Relaxed structures: Pbam Bi2Al4O9(010) on P42/mnm CoF2(100)

1 cell of Bi2Al4O9(010) on 3 of CoF2(100), with [001] along [01-1]; the film is strained by +2.7% and −1.6% in the plane and −0.5% along its normal. The learned potential PET-MAD placed the film on the substrate, for up to three pairs of terminations. DFT then relaxed up to 6 Å on each side of the interface, with the rest of the substrate held and the rest of the film rigid, and the same atoms of each slab alone.

The interface (20 Al, 10 Bi, 24 Co, 48 F and 45 O atoms), relaxed in r2SCAN+rVV10:
147
Lattice="3.1789 4.6316 0 -6.3578 4.6316 0 0 0 53.76" pbc="T T F"
F -0.003 1.695 6.78
F -3.181 6.327 6.78
F -0.003 6.327 6.78
Co -1.591 2.273 7.736
Co -4.77 6.904 7.736
Co -1.591 6.904 7.736
F -3.179 3.332 8.612
F 0 3.332 8.612
F -3.179 7.963 8.612
F -4.769 5.594 9.232
F -1.59 5.594 9.232
F 1.589 5.594 9.232
Co -0.001 0.003 10.113
Co -3.179 4.634 10.113
Co -0.001 4.634 10.113
F -4.77 3.704 11.011
F -1.591 3.704 11.011
F 1.588 3.704 11.011
F 0 1.393 11.548
F -3.179 6.025 11.548
F 0 6.025 11.548
Co -1.589 2.316 12.453
Co 1.589 2.316 12.453
Co -1.589 6.947 12.453
F -3.179 3.226 13.364
F 0 3.226 13.364
F -3.179 7.858 13.364
F -4.768 5.542 13.859
F -1.589 5.542 13.859
F 1.589 5.542 13.859
Co 0 0 14.769
Co -3.179 4.632 14.769
Co 0 4.632 14.769
F -4.768 3.721 15.679
F -1.589 3.721 15.679
F 1.589 3.721 15.679
F 0 1.405 16.175
F -3.179 6.037 16.175
F 0 6.037 16.175
Co -1.589 2.316 17.085
Co 1.589 2.316 17.085
Co -1.589 6.947 17.085
F -3.179 3.226 17.995
F 0 3.226 17.995
F -3.179 7.858 17.995
F -4.768 5.542 18.491
F -1.589 5.542 18.491
F 1.589 5.542 18.491
Co 0 0 19.401
Co -3.179 4.632 19.401
Co 0 4.632 19.401
F -1.609 3.675 20.237
F 1.608 3.71 20.263
F -4.761 3.703 20.354
F 0.01 1.376 20.823
F -0.074 6.042 20.818
F -3.129 5.985 20.914
Co -1.624 2.298 21.656
Co -4.744 6.981 21.695
Co -1.573 6.934 21.858
F -0.058 3.376 22.35
F -3.139 7.932 22.661
F -3.131 3.187 22.769
F 1.409 5.498 23.028
F -4.94 6.043 23.367
F -1.333 5.607 23.555
Co -0.091 0.328 23.954
Co 0.048 4.218 24.113
Co -2.863 2.997 24.721
F -0.893 2.583 24.757
F -4.988 3.974 24.823
F 1.688 4.119 25.158
Bi -2.771 6.385 25.489
O -2.53 4.363 26.115
O -0.775 6.703 26.14
Al -3.631 3.491 27.19
O -5.018 4.555 27.567
O -3.377 6.852 27.585
Al -4.956 6.205 28.422
Al -3.361 8.576 28.397
O -2.915 2.902 28.65
O -0.376 1.143 28.804
O 1.283 3.395 28.823
Al -1.673 2.109 29.56
Bi -1.946 5.889 29.578
O -4.123 5.647 29.967
O -2.549 7.974 29.964
O -0.954 3.325 30.649
O 0.638 5.636 30.66
Bi 1.131 3.58 30.978
Al -4.744 4.369 31.049
O -3.438 3.367 31.648
O -1.854 5.698 31.72
Al -1.782 3.856 32.312
O -5.721 5.065 32.32
Al -0.128 6.266 32.328
O -0.057 4.43 32.885
O -1.655 2.119 33.017
Al -0.326 1.121 33.606
Bi -3.064 6.537 33.628
O -2.561 4.486 33.986
O -0.971 6.805 33.987
O 0.617 2.173 34.687
O 2.21 4.494 34.684
Bi 0.119 4.226 35.042
Al -3.506 3.433 35.064
O -4.837 4.434 35.65
O -3.235 6.74 35.784
O -2.541 2.739 36.346
Al -3.308 8.576 36.341
Al -4.961 6.168 36.356
O 1.323 3.371 36.911
O -0.254 1.047 37.047
Al -1.581 2.051 37.634
Bi -2.025 5.893 37.659
O -4.117 5.625 38.013
O -2.524 7.946 38.014
O -0.939 3.307 38.714
O 0.653 5.63 38.714
Bi 1.154 3.578 39.068
Al -4.761 4.368 39.093
O -3.433 3.368 39.68
O -1.855 5.691 39.817
Al -1.782 3.856 40.37
O -5.721 5.065 40.377
Al -0.128 6.266 40.386
O -0.057 4.43 40.943
O -1.648 2.124 41.06
Al -0.354 1.099 41.662
Bi -3.032 6.592 41.692
O -2.559 4.522 41.997
O -0.925 6.798 42.077
O 2.216 4.447 42.742
O 0.624 2.128 42.756
Al -3.384 3.424 43.124
Bi -0.064 4.222 43.123
O -3.213 6.683 43.828
O -4.711 4.304 43.92
O -1.985 2.877 44.023
Al -4.928 6.121 44.29
Al -3.321 8.497 44.266
O -0.105 0.873 45.139
O 1.58 3.103 45.233
Al -1.531 1.956 45.445
O 0.289 5.54 45.782
O -1.055 2.972 46.774
Bi 0.687 3.945 46.989

The strained slab of Pbam Bi2Al4O9(010) alone (20 Al, 10 Bi and 45 O atoms), relaxed in r2SCAN+rVV10:
75
Lattice="3.1789 4.6316 0 -6.3578 4.6316 0 0 0 34.56" pbc="T T F"
Bi -2.613 6.197 6.637
O -0.854 7.136 6.859
O -2.2 4.583 7.806
Al -3.559 3.541 8.173
O -3.471 7.009 8.417
O -4.988 4.623 8.481
Al -3.345 8.639 9.337
Al -4.953 6.26 9.359
O -3.098 2.635 9.601
O -0.384 1.191 9.707
O 1.292 3.444 9.791
Al -1.709 2.078 10.505
Bi -1.861 5.914 10.499
O -4.13 5.679 10.885
O -2.541 8.003 10.875
O -0.985 3.328 11.555
O 0.654 5.607 11.631
Bi 1.118 3.54 11.929
Al -4.739 4.397 11.968
O -3.442 3.373 12.572
O -1.847 5.707 12.656
Al -1.786 3.86 13.246
O -5.725 5.069 13.254
Al -0.132 6.269 13.262
O -0.061 4.434 13.819
O -1.659 2.123 13.951
Al -0.33 1.125 14.54
Bi -3.068 6.541 14.562
O -2.565 4.49 14.92
O -0.975 6.809 14.921
O 0.613 2.177 15.621
O 2.206 4.498 15.618
Al -3.51 3.437 15.998
Bi 0.115 4.23 15.976
O -4.84 4.438 16.584
O -3.239 6.744 16.718
O -2.545 2.743 17.28
Al -4.965 6.173 17.291
Al -3.312 8.58 17.275
O 1.319 3.375 17.846
O -0.258 1.051 17.982
Al -1.585 2.055 18.568
Bi -2.029 5.897 18.593
O -4.121 5.629 18.947
O -2.528 7.95 18.948
O -0.943 3.311 19.648
O 0.649 5.634 19.648
Bi 1.15 3.582 20.002
Al -4.765 4.372 20.027
O -3.437 3.372 20.614
O -1.859 5.695 20.751
Al -1.786 3.86 21.304
O -5.725 5.069 21.311
Al -0.132 6.269 21.32
O -0.061 4.434 21.877
O -1.652 2.128 21.994
Al -0.358 1.103 22.596
Bi -3.036 6.596 22.626
O -2.563 4.526 22.931
O -0.929 6.802 23.012
O 0.62 2.132 23.69
O 2.212 4.451 23.677
Al -3.388 3.428 24.058
Bi -0.068 4.226 24.058
O -3.217 6.687 24.762
O -4.715 4.308 24.854
O -1.989 2.881 24.957
Al -4.932 6.125 25.224
Al -3.325 8.501 25.2
O -0.109 0.876 26.073
O 1.576 3.107 26.168
Al -1.535 1.96 26.379
O 0.285 5.545 26.716
O -1.059 2.976 27.708
Bi 0.683 3.949 27.923
